Relaxed structures from a DFT study of these cases:
- H2O adsorbed on a full inhibitor layer of acetylacetone (enol) (bound by Hacac → C5H7O2* + ½ H2; 2.7 per nm²) on bare Cu(111)
- the reaction C5H7O2* + H2O → Hacac + OH* at a full inhibitor layer of acetylacetone (enol) (bound by Hacac → C5H7O2* + ½ H2; 2.7 per nm²) on bare Cu(111)

They can include metastable forms and reference structures, such as a clean host or a free molecule. Learned potentials proposed many of the starting structures, and made any amorphous part.

A slab (C20Cu108H30O9), relaxed in r2SCAN+rVV10 with the first 54 atoms held:
167
Lattice="13.0813 0 0 -6.5407 11.3288 0 0 0 27.5" pbc="T T F"
Cu 2.907 0 6
Cu 7.267 0 6
Cu 11.628 0 6
Cu 0.727 1.259 6
Cu 5.087 1.259 6
Cu 9.448 1.259 6
Cu -1.454 2.518 6
Cu 2.907 2.518 6
Cu 7.267 2.518 6
Cu 0.727 3.776 6
Cu 5.087 3.776 6
Cu 9.448 3.776 6
Cu -1.454 5.035 6
Cu 2.907 5.035 6
Cu 7.267 5.035 6
Cu -3.634 6.294 6
Cu 0.727 6.294 6
Cu 5.087 6.294 6
Cu -1.454 7.553 6
Cu 2.907 7.553 6
Cu 7.267 7.553 6
Cu -3.634 8.811 6
Cu 0.727 8.811 6
Cu 5.087 8.811 6
Cu -5.814 10.07 6
Cu -1.453 10.07 6
Cu 2.907 10.07 6
Cu 1.454 0 8.055
Cu 5.814 0 8.055
Cu 10.174 0 8.055
Cu -0.727 1.259 8.055
Cu 3.634 1.259 8.055
Cu 7.994 1.259 8.055
Cu 1.454 2.518 8.055
Cu 5.814 2.518 8.055
Cu 10.174 2.518 8.055
Cu -0.727 3.776 8.055
Cu 3.634 3.776 8.055
Cu 7.994 3.776 8.055
Cu -2.907 5.035 8.055
Cu 1.454 5.035 8.055
Cu 5.814 5.035 8.055
Cu -0.727 6.294 8.055
Cu 3.634 6.294 8.055
Cu 7.994 6.294 8.055
Cu -2.907 7.553 8.055
Cu 1.454 7.553 8.055
Cu 5.814 7.553 8.055
Cu -5.087 8.811 8.055
Cu -0.727 8.811 8.055
Cu 3.634 8.811 8.055
Cu -2.907 10.07 8.055
Cu 1.454 10.07 8.055
Cu 5.814 10.07 8.055
Cu 6.54 1.24 10.12
Cu 2.173 1.259 10.059
Cu 10.886 1.256 10.142
Cu -0.029 2.503 10.093
Cu 4.352 2.502 10.067
Cu 2.181 3.779 10.092
Cu 6.535 3.754 10.083
Cu 10.889 3.756 10.139
Cu -0.012 5.03 10.111
Cu 4.348 5.03 10.09
Cu 8.711 5 10.094
Cu -2.191 6.273 10.068
Cu 2.185 6.283 10.102
Cu 6.554 6.29 10.109
Cu 0.016 7.544 10.101
Cu 4.345 7.546 10.086
Cu 8.716 7.544 10.125
Cu -2.204 8.809 10.116
Cu 2.155 8.792 10.114
Cu 6.541 8.787 10.096
Cu -4.363 10.045 10.098
Cu 4.354 10.064 10.069
Cu -2.18 11.303 10.097
Cu 2.16 11.327 10.131
Cu 6.532 11.319 10.065
Cu 8.717 2.49 10.154
Cu -0.018 10.045 10.171
Cu -1.438 7.539 12.04
Cu 2.857 0.028 12.073
Cu 0.736 1.229 12.086
Cu 5.018 1.269 12.096
Cu 2.883 2.5 12.122
Cu 7.179 2.469 12.146
Cu 0.745 3.738 12.086
Cu 5.034 3.755 12.094
Cu -1.39 5.044 12.148
Cu 7.202 5.042 12.106
Cu 0.712 6.267 12.133
Cu 5.09 6.279 12.102
Cu 9.433 6.29 12.06
Cu 2.964 7.566 12.14
Cu 5.09 8.798 12.118
Cu 2.934 10.029 12.076
Cu 7.244 10.083 12.086
Cu 5.123 11.269 12.103
Cu 9.496 1.186 12.239
Cu -1.42 2.486 12.209
Cu 9.451 3.709 12.152
Cu 2.929 4.987 12.164
Cu 7.219 7.539 12.211
Cu -3.654 8.809 12.194
Cu 0.735 8.768 12.223
Cu -1.51 10.085 12.205
Cu 0.683 11.319 12.188
O -2.926 5.153 13.629
O 7.922 3.624 13.688
O 2.191 6.25 13.7
O 8.438 7.998 13.907
O -2.368 9.615 14.033
O -1.289 2.853 14.182
O 7.179 0.002 14.272
O 9.589 0.983 14.339
O 0.704 8.651 14.35
H 8.12 0.319 14.408
H 0.624 10.354 14.422
H 3.815 0.94 14.719
H 1.307 2.33 14.754
H 3.215 9.674 14.773
C 9.965 5.273 14.897
H 6.011 8.527 14.917
C 10.451 0.345 15.045
C -0.772 2.026 14.99
C 7.956 3.823 14.957
H 3 4.178 15.048
C 2.275 6.178 14.984
C -4.959 8.636 14.976
C -3.01 10.195 14.97
H 4.231 5.415 15.179
H -2.181 7.14 15.151
H 5.918 3.393 15.329
C 11.736 0.793 15.356
H -1.129 5.758 15.437
H 5.148 0.15 15.534
C 4.06 0.175 15.473
C 3.22 5.146 15.509
C 0.787 8.129 15.5
C -4.203 9.68 15.515
H 7.005 2.056 15.629
C 0.567 2.4 15.565
C 8.913 4.644 15.564
C -2.139 6.144 15.608
C 6.82 8.246 15.605
C 3.468 10.347 15.603
H 6.782 7.158 15.706
C 6.896 3.137 15.752
C 1.553 6.996 15.845
H 0.545 3.444 15.885
H 12.325 0.156 16.002
H 4.231 9.873 16.217
H 2.562 10.48 16.2
H -1.036 8.831 16.339
H 3.615 0.47 16.423
H 0.881 1.757 16.386
H -4.615 10.193 16.375
H 8.849 4.78 16.636
H 3.2 5.064 16.595
H 6.656 8.72 16.572
C 0.025 8.825 16.601
H -2.333 6.22 16.677
H 0.333 9.872 16.664
H 6.926 3.397 16.809
H 1.621 6.765 16.9
H 0.156 8.351 17.572

A slab (C20Cu108H30O9), relaxed in r2SCAN+rVV10 with the first 54 atoms held:
167
Lattice="13.0813 0 0 -6.5407 11.3288 0 0 0 27.5" pbc="T T F"
Cu 2.907 0 6
Cu 7.267 0 6
Cu 11.628 0 6
Cu 0.727 1.259 6
Cu 5.087 1.259 6
Cu 9.448 1.259 6
Cu -1.454 2.518 6
Cu 2.907 2.518 6
Cu 7.267 2.518 6
Cu 0.727 3.776 6
Cu 5.087 3.776 6
Cu 9.448 3.776 6
Cu -1.454 5.035 6
Cu 2.907 5.035 6
Cu 7.267 5.035 6
Cu -3.634 6.294 6
Cu 0.727 6.294 6
Cu 5.087 6.294 6
Cu -1.454 7.553 6
Cu 2.907 7.553 6
Cu 7.267 7.553 6
Cu -3.634 8.811 6
Cu 0.727 8.811 6
Cu 5.087 8.811 6
Cu -5.814 10.07 6
Cu -1.453 10.07 6
Cu 2.907 10.07 6
Cu 1.454 0 8.055
Cu 5.814 0 8.055
Cu 10.174 0 8.055
Cu -0.727 1.259 8.055
Cu 3.634 1.259 8.055
Cu 7.994 1.259 8.055
Cu 1.454 2.518 8.055
Cu 5.814 2.518 8.055
Cu 10.174 2.518 8.055
Cu -0.727 3.776 8.055
Cu 3.634 3.776 8.055
Cu 7.994 3.776 8.055
Cu -2.907 5.035 8.055
Cu 1.454 5.035 8.055
Cu 5.814 5.035 8.055
Cu -0.727 6.294 8.055
Cu 3.634 6.294 8.055
Cu 7.994 6.294 8.055
Cu -2.907 7.553 8.055
Cu 1.454 7.553 8.055
Cu 5.814 7.553 8.055
Cu -5.087 8.811 8.055
Cu -0.727 8.811 8.055
Cu 3.634 8.811 8.055
Cu -2.907 10.07 8.055
Cu 1.454 10.07 8.055
Cu 5.814 10.07 8.055
Cu 8.725 0 10.106
Cu 2.174 1.255 10.054
Cu 6.546 1.254 10.102
Cu 10.892 1.26 10.112
Cu -0.024 2.519 10.107
Cu 4.359 2.503 10.069
Cu 8.718 2.498 10.12
Cu 2.159 3.776 10.136
Cu 6.545 3.763 10.097
Cu 10.902 3.763 10.15
Cu 4.33 5.014 10.098
Cu 8.712 5.03 10.111
Cu -2.205 6.266 10.118
Cu 2.175 6.263 10.149
Cu 6.546 6.285 10.112
Cu 0.013 7.517 10.093
Cu 4.346 7.534 10.067
Cu -2.196 8.809 10.116
Cu 2.171 8.794 10.072
Cu 6.533 8.795 10.086
Cu -4.364 10.042 10.096
Cu -0.023 10.054 10.097
Cu 4.343 10.053 10.066
Cu -2.176 11.302 10.087
Cu 6.535 11.308 10.073
Cu -0.005 5.027 10.169
Cu 8.717 7.549 10.152
Cu -1.419 7.542 12.049
Cu 2.906 0.03 12.059
Cu 0.746 1.198 12.053
Cu 5.08 1.244 12.112
Cu 2.926 2.461 12.089
Cu 5.055 3.738 12.087
Cu 9.453 3.762 12.101
Cu 7.179 5.055 12.138
Cu 5.047 6.288 12.086
Cu 2.923 7.569 12.113
Cu 0.744 8.817 12.088
Cu 5.034 8.794 12.099
Cu 2.896 10.031 12.117
Cu 7.237 10.091 12.11
Cu 5.093 11.247 12.063
Cu 0.731 11.295 12.128
Cu 9.445 1.174 12.202
Cu 7.217 2.429 12.158
Cu 11.626 2.444 12.189
Cu 0.755 3.711 12.179
Cu -1.475 5.043 12.187
Cu 2.909 5.005 12.244
Cu 0.759 6.308 12.229
Cu 9.433 6.289 12.183
Cu 7.163 7.527 12.159
Cu -3.587 8.82 12.184
Cu -1.405 10.089 12.205
O 7.97 3.676 13.606
O 7.942 8.802 13.668
O -2.48 9.589 13.933
O 10.51 1.696 14.01
O -0.041 2.874 13.986
O 9.021 6.231 14.132
O 3.127 4.797 14.226
O -1.455 5.049 14.269
O 0.77 6.404 14.271
H -1.077 4.156 14.404
H -0.694 5.654 14.448
H 2.275 1.678 14.714
H 0.638 9.048 14.691
H 3.366 10.527 14.734
C 11.024 0.991 14.944
H 7.63 1.495 14.943
C 0.21 2.044 14.937
C 7.99 3.587 14.907
H 5.633 5.498 14.923
C -5.203 9.166 14.902
H 4.651 0.637 15.022
C 1.492 7.14 15.031
H 5.76 9.157 15.027
C -2.912 10.132 15.001
C 3.52 5.675 15.051
H 6.219 2.489 15.217
C 9.163 5.752 15.28
C 12.336 1.149 15.427
C 2.807 6.842 15.397
C 1.597 2.071 15.486
C 7.284 2.395 15.46
C 0.841 8.389 15.55
C -4.186 9.873 15.539
C 3.624 11.238 15.532
H 6.545 7.708 15.628
C 6.618 8.799 15.61
H 1.902 3.106 15.652
C 8.592 4.525 15.716
C 4.855 5.418 15.695
C -1.988 11.094 15.682
H -2.562 7.315 15.782
H -0.99 10.659 15.77
H 9.225 0.335 15.889
H -0.129 8.142 15.989
H 4.882 4.39 16.061
H 3.291 7.526 16.083
H 12.646 0.494 16.231
C -3.166 6.57 16.298
H 1.455 8.925 16.273
H 4.116 10.705 16.345
H 1.704 1.476 16.391
H 7.403 2.292 16.538
H 5.083 6.105 16.509
H -4.392 10.251 16.532
H 6.573 9.187 16.627
H 4.19 0.091 16.655
H 8.64 4.307 16.776
H -2.537 5.936 16.923
H -3.874 7.093 16.949

A slab (C20Cu108H28O8), relaxed in r2SCAN+rVV10 with the first 54 atoms held:
164
Lattice="13.0813 0 0 -6.5407 11.3288 0 0 0 27.5" pbc="T T F"
Cu 2.907 0 6
Cu 7.267 0 6
Cu 11.628 0 6
Cu 0.727 1.259 6
Cu 5.087 1.259 6
Cu 9.448 1.259 6
Cu -1.454 2.518 6
Cu 2.907 2.518 6
Cu 7.267 2.518 6
Cu 0.727 3.776 6
Cu 5.087 3.776 6
Cu 9.448 3.776 6
Cu -1.454 5.035 6
Cu 2.907 5.035 6
Cu 7.267 5.035 6
Cu -3.634 6.294 6
Cu 0.727 6.294 6
Cu 5.087 6.294 6
Cu -1.454 7.553 6
Cu 2.907 7.553 6
Cu 7.267 7.553 6
Cu -3.634 8.811 6
Cu 0.727 8.811 6
Cu 5.087 8.811 6
Cu -5.814 10.07 6
Cu -1.453 10.07 6
Cu 2.907 10.07 6
Cu 1.454 0 8.055
Cu 5.814 0 8.055
Cu 10.174 0 8.055
Cu -0.727 1.259 8.055
Cu 3.634 1.259 8.055
Cu 7.994 1.259 8.055
Cu 1.454 2.518 8.055
Cu 5.814 2.518 8.055
Cu 10.174 2.518 8.055
Cu -0.727 3.776 8.055
Cu 3.634 3.776 8.055
Cu 7.994 3.776 8.055
Cu -2.907 5.035 8.055
Cu 1.454 5.035 8.055
Cu 5.814 5.035 8.055
Cu -0.727 6.294 8.055
Cu 3.634 6.294 8.055
Cu 7.994 6.294 8.055
Cu -2.907 7.553 8.055
Cu 1.454 7.553 8.055
Cu 5.814 7.553 8.055
Cu -5.087 8.811 8.055
Cu -0.727 8.811 8.055
Cu 3.634 8.811 8.055
Cu -2.907 10.07 8.055
Cu 1.454 10.07 8.055
Cu 5.814 10.07 8.055
Cu 8.72 0 10.107
Cu 2.173 1.254 10.06
Cu 6.54 1.253 10.104
Cu 10.89 1.256 10.124
Cu -0.021 2.512 10.114
Cu 4.354 2.501 10.071
Cu 8.713 2.501 10.135
Cu 2.162 3.77 10.13
Cu 6.537 3.757 10.091
Cu 10.898 3.757 10.127
Cu 4.337 5.022 10.1
Cu 8.711 5.014 10.088
Cu -2.186 6.279 10.069
Cu 2.176 6.273 10.123
Cu 6.552 6.287 10.114
Cu 0.017 7.528 10.107
Cu 4.357 7.539 10.067
Cu 8.713 7.55 10.129
Cu -2.203 8.816 10.122
Cu 2.153 8.8 10.091
Cu 6.537 8.786 10.1
Cu -4.365 10.045 10.101
Cu -0.03 10.038 10.133
Cu 4.346 10.051 10.071
Cu -2.18 11.307 10.098
Cu 6.528 11.317 10.059
Cu 0.012 5.032 10.158
Cu -1.458 7.553 12.037
Cu 2.874 0.015 12.078
Cu 0.743 1.189 12.074
Cu 5.058 1.251 12.117
Cu 2.912 2.469 12.109
Cu 5.046 3.745 12.094
Cu 9.44 3.74 12.11
Cu 7.199 5.047 12.114
Cu -1.406 5.069 12.116
Cu 5.078 6.287 12.107
Cu 9.43 6.298 12.07
Cu 2.962 7.571 12.071
Cu 5.078 8.791 12.13
Cu 2.913 10.033 12.118
Cu 7.238 10.071 12.091
Cu 5.104 11.246 12.078
Cu 0.709 11.302 12.13
Cu 9.415 1.161 12.196
Cu 7.191 2.434 12.175
Cu 11.634 2.444 12.186
Cu 0.747 3.712 12.185
Cu 2.943 4.995 12.197
Cu 0.765 6.303 12.233
Cu 7.218 7.54 12.214
Cu -3.647 8.819 12.203
Cu 0.739 8.829 12.172
Cu -1.465 10.105 12.232
O -2.853 5.11 13.638
O 7.906 3.708 13.672
O 10.331 1.857 13.903
O -0.341 3.226 13.904
O 0.404 7.686 13.921
O 8.424 7.963 13.922
O 2.136 5.512 13.985
O -2.382 9.558 14.018
H 4.003 0.851 14.711
H 4.699 5.689 14.795
H 1.987 2.539 14.905
C 10.086 5.162 14.916
H 5.998 8.478 14.922
H 3.467 10.678 14.879
C 10.801 1.308 14.959
C -0.127 2.56 14.976
C 8.021 3.791 14.95
C 2.64 6.114 14.988
C 1.008 7.988 15.01
C -4.97 8.609 14.985
C -3 10.136 14.973
H 0.544 10.052 14.978
H -2.006 6.98 15.309
H 6 3.376 15.437
H -0.966 5.568 15.374
C 4.119 0.09 15.496
C 12.034 1.658 15.525
H 7.051 1.981 15.453
C 3.91 5.548 15.548
C -4.201 9.649 15.518
C 9.984 0.209 15.564
H 8.94 0.521 15.633
C 1.201 2.767 15.636
C 9.027 4.531 15.577
C 2.074 7.264 15.555
C 6.808 8.23 15.621
C 6.997 3.038 15.736
H 3.8 4.47 15.686
C -1.957 5.939 15.652
C 0.527 9.227 15.7
H -1.349 11.312 15.664
H 6.782 7.147 15.76
H 1.313 3.823 15.893
H -0.518 9.088 15.99
H 3.625 0.436 16.403
H 12.327 1.142 16.43
H -4.603 10.169 16.378
H 1.329 2.151 16.525
H 4.213 6.022 16.481
H 2.536 7.66 16.45
H 3.81 11.226 16.542
H 6.637 8.736 16.57
H 1.123 9.483 16.576
H 9.015 4.579 16.658
H -2.088 5.901 16.732
H 7.122 3.142 16.812

A slab (C15Cu108H22O7), relaxed in r2SCAN+rVV10 with the first 54 atoms held:
152
Lattice="13.0813 0 0 -6.5407 11.3288 0 0 0 27.5" pbc="T T F"
Cu 2.907 0 6
Cu 7.267 0 6
Cu 11.628 0 6
Cu 0.727 1.259 6
Cu 5.087 1.259 6
Cu 9.448 1.259 6
Cu -1.454 2.518 6
Cu 2.907 2.518 6
Cu 7.267 2.518 6
Cu 0.727 3.776 6
Cu 5.087 3.776 6
Cu 9.448 3.776 6
Cu -1.454 5.035 6
Cu 2.907 5.035 6
Cu 7.267 5.035 6
Cu -3.634 6.294 6
Cu 0.727 6.294 6
Cu 5.087 6.294 6
Cu -1.454 7.553 6
Cu 2.907 7.553 6
Cu 7.267 7.553 6
Cu -3.634 8.811 6
Cu 0.727 8.811 6
Cu 5.087 8.811 6
Cu -5.814 10.07 6
Cu -1.453 10.07 6
Cu 2.907 10.07 6
Cu 1.454 0 8.055
Cu 5.814 0 8.055
Cu 10.174 0 8.055
Cu -0.727 1.259 8.055
Cu 3.634 1.259 8.055
Cu 7.994 1.259 8.055
Cu 1.454 2.518 8.055
Cu 5.814 2.518 8.055
Cu 10.174 2.518 8.055
Cu -0.727 3.776 8.055
Cu 3.634 3.776 8.055
Cu 7.994 3.776 8.055
Cu -2.907 5.035 8.055
Cu 1.454 5.035 8.055
Cu 5.814 5.035 8.055
Cu -0.727 6.294 8.055
Cu 3.634 6.294 8.055
Cu 7.994 6.294 8.055
Cu -2.907 7.553 8.055
Cu 1.454 7.553 8.055
Cu 5.814 7.553 8.055
Cu -5.087 8.811 8.055
Cu -0.727 8.811 8.055
Cu 3.634 8.811 8.055
Cu -2.907 10.07 8.055
Cu 1.454 10.07 8.055
Cu 5.814 10.07 8.055
Cu 8.721 0.002 10.11
Cu 6.535 1.236 10.077
Cu 2.174 1.257 10.058
Cu 10.888 1.26 10.125
Cu -0.025 2.515 10.113
Cu 4.361 2.506 10.076
Cu 8.721 2.505 10.13
Cu 2.165 3.769 10.124
Cu 6.535 3.761 10.074
Cu 10.897 3.757 10.127
Cu 4.342 5.018 10.105
Cu 8.72 5.022 10.095
Cu -2.19 6.275 10.087
Cu 2.176 6.271 10.121
Cu 6.554 6.298 10.105
Cu 0.012 7.525 10.11
Cu 4.359 7.534 10.069
Cu -2.202 8.812 10.129
Cu 2.155 8.796 10.089
Cu 6.539 8.786 10.095
Cu -4.36 10.045 10.095
Cu -0.027 10.038 10.134
Cu 4.344 10.051 10.067
Cu -2.177 11.31 10.098
Cu 6.528 11.319 10.057
Cu 0.008 5.031 10.165
Cu 8.72 7.546 10.159
Cu 2.883 0.026 12.069
Cu 0.75 1.19 12.067
Cu 5.085 1.264 12.115
Cu 2.932 2.473 12.1
Cu 7.215 2.485 12.119
Cu 5.089 3.742 12.128
Cu 9.348 3.71 12.148
Cu -1.392 5.043 12.132
Cu 7.204 5.005 12.094
Cu 5.091 6.282 12.11
Cu 9.407 6.311 12.139
Cu -1.46 7.549 12.052
Cu 2.962 7.571 12.07
Cu 5.072 8.792 12.118
Cu 2.905 10.04 12.114
Cu 7.234 10.079 12.072
Cu 5.095 11.247 12.068
Cu 0.709 11.319 12.128
Cu 9.393 1.183 12.217
Cu 11.632 2.439 12.187
Cu 0.763 3.705 12.181
Cu 2.965 4.989 12.186
Cu 0.773 6.294 12.231
Cu 7.206 7.529 12.222
Cu -3.642 8.827 12.213
Cu 0.74 8.828 12.166
Cu -1.453 10.111 12.223
O 10.184 4.989 13.434
O 10.403 1.79 13.901
O -0.277 3.14 13.888
O 0.354 7.605 13.891
O 8.259 8.197 13.918
O 2.147 5.472 13.96
O -2.454 9.659 13.98
H 10.233 4.924 14.393
H 4.161 0.96 14.684
H 4.719 5.774 14.789
H 5.845 8.994 14.784
H 3.44 10.627 14.839
C 10.877 1.214 14.941
C -0.045 2.455 14.945
H 2.069 2.489 14.859
C -5.125 8.929 14.926
C -3.036 10.294 14.924
C 2.639 6.087 14.962
C 0.953 7.917 14.984
H 0.524 9.986 14.968
C -4.291 9.929 15.438
C 4.194 0.183 15.462
C 12.127 1.534 15.486
C 3.925 5.561 15.519
C 2.041 7.225 15.523
C 6.603 8.704 15.526
C 10.038 0.134 15.551
C 1.282 2.671 15.602
H 3.878 4.474 15.609
H -1.291 11.305 15.642
H 9.017 0.498 15.684
H 6.46 7.638 15.715
C 0.445 9.146 15.67
H 1.367 3.719 15.896
H -0.618 9.018 15.883
H -4.672 10.509 16.268
H 3.725 0.567 16.366
H 12.432 1.002 16.377
H 2.491 7.634 16.419
H 6.446 9.273 16.441
H 1.431 2.028 16.467
H 4.189 6.012 16.475
H 3.896 11.101 16.498
H 0.988 9.375 16.585

A slab (C15Cu108H22O7), relaxed in r2SCAN+rVV10 with the first 54 atoms held:
152
Lattice="13.0813 0 0 -6.5407 11.3288 0 0 0 27.5" pbc="T T F"
Cu 2.907 0 6
Cu 7.267 0 6
Cu 11.628 0 6
Cu 0.727 1.259 6
Cu 5.087 1.259 6
Cu 9.448 1.259 6
Cu -1.454 2.518 6
Cu 2.907 2.518 6
Cu 7.267 2.518 6
Cu 0.727 3.776 6
Cu 5.087 3.776 6
Cu 9.448 3.776 6
Cu -1.454 5.035 6
Cu 2.907 5.035 6
Cu 7.267 5.035 6
Cu -3.634 6.294 6
Cu 0.727 6.294 6
Cu 5.087 6.294 6
Cu -1.454 7.552 6
Cu 2.907 7.552 6
Cu 7.267 7.552 6
Cu -3.634 8.811 6
Cu 0.727 8.811 6
Cu 5.087 8.811 6
Cu -5.814 10.07 6
Cu -1.454 10.07 6
Cu 2.907 10.07 6
Cu 1.454 0 8.056
Cu 5.814 0 8.056
Cu 10.174 0 8.056
Cu -0.727 1.259 8.056
Cu 3.634 1.259 8.056
Cu 7.994 1.259 8.056
Cu 1.454 2.518 8.056
Cu 5.814 2.518 8.056
Cu 10.174 2.518 8.056
Cu -0.727 3.776 8.056
Cu 3.634 3.776 8.056
Cu 7.994 3.776 8.056
Cu -2.907 5.035 8.056
Cu 1.454 5.035 8.056
Cu 5.814 5.035 8.056
Cu -0.727 6.294 8.056
Cu 3.634 6.294 8.056
Cu 7.994 6.294 8.056
Cu -2.907 7.552 8.056
Cu 1.454 7.552 8.056
Cu 5.814 7.552 8.056
Cu -5.087 8.811 8.056
Cu -0.727 8.811 8.056
Cu 3.634 8.811 8.056
Cu -2.907 10.07 8.056
Cu 1.454 10.07 8.056
Cu 5.814 10.07 8.056
Cu 8.725 -0.001 10.111
Cu 2.182 1.247 10.077
Cu 6.535 1.239 10.077
Cu 10.888 1.259 10.122
Cu -0.024 2.513 10.112
Cu 4.361 2.51 10.076
Cu 8.718 2.505 10.126
Cu 2.165 3.771 10.126
Cu 6.535 3.764 10.075
Cu 10.892 3.757 10.117
Cu 0.003 5.022 10.145
Cu 4.339 5.019 10.111
Cu 8.721 5.028 10.093
Cu -2.182 6.292 10.11
Cu 2.17 6.273 10.125
Cu 6.55 6.299 10.106
Cu 0 7.525 10.121
Cu 4.358 7.531 10.074
Cu 2.171 8.794 10.068
Cu 6.536 8.787 10.093
Cu -4.357 10.05 10.098
Cu -0.026 10.056 10.098
Cu 4.344 10.051 10.071
Cu -2.186 11.312 10.096
Cu 6.528 11.32 10.057
Cu 8.717 7.551 10.16
Cu -2.193 8.795 10.166
Cu 2.895 0.024 12.108
Cu 0.752 1.184 12.074
Cu 5.097 1.274 12.106
Cu 2.936 2.479 12.105
Cu 7.215 2.491 12.118
Cu 9.341 3.709 12.141
Cu 5.086 3.75 12.136
Cu -1.41 5.003 12.1
Cu 7.2 5.011 12.095
Cu 5.08 6.287 12.12
Cu 9.405 6.324 12.136
Cu 2.936 7.584 12.083
Cu 5.061 8.789 12.122
Cu 0.77 8.855 12.091
Cu 2.91 10.042 12.128
Cu 7.217 10.074 12.065
Cu 5.093 11.248 12.072
Cu 0.721 11.326 12.132
Cu 9.398 1.186 12.21
Cu 11.636 2.43 12.181
Cu 0.768 3.691 12.172
Cu 2.972 4.999 12.202
Cu 0.762 6.306 12.195
Cu 7.197 7.529 12.22
Cu -1.431 7.587 12.176
Cu -3.663 8.815 12.213
Cu -1.394 10.111 12.183
O 10.171 4.995 13.413
O -2.83 10.083 13.793
O 10.388 1.818 13.889
O -0.308 3.197 13.882
O 1.944 5.541 13.867
O -0.468 6.889 13.904
O 8.177 8.249 13.954
H -2.794 4.929 14.366
H 3.969 1.172 14.851
H 2.017 2.717 14.92
H 4.256 6.426 14.88
H 5.734 8.853 14.899
C -3.31 10.516 14.906
H 3.499 10.651 14.874
C 10.85 1.273 14.951
C -0.095 2.551 14.966
C 2.167 6.16 14.964
C -0.019 7.349 15.009
C 7.84 8.942 14.971
H -0.75 9.309 15.112
C 3.969 0.321 15.543
C 12.08 1.633 15.515
C -4.47 10 15.487
C 10.025 0.182 15.559
H 8.983 0.503 15.625
H 3.766 4.916 15.622
C 3.524 5.98 15.567
C 1.219 6.992 15.567
H -1.913 8.107 15.638
C 6.531 8.595 15.61
H 5.017 0.044 15.681
C 1.209 2.814 15.653
C -0.858 8.383 15.688
H 6.474 7.516 15.766
H 1.222 3.849 16.004
H 12.374 1.132 16.428
H -4.826 10.477 16.39
H 3.538 0.622 16.497
H 1.381 2.143 16.493
H 3.618 6.443 16.548
H 1.49 7.459 16.504
H 6.362 9.125 16.547
H 3.85 11.199 16.536
H -0.555 8.564 16.718
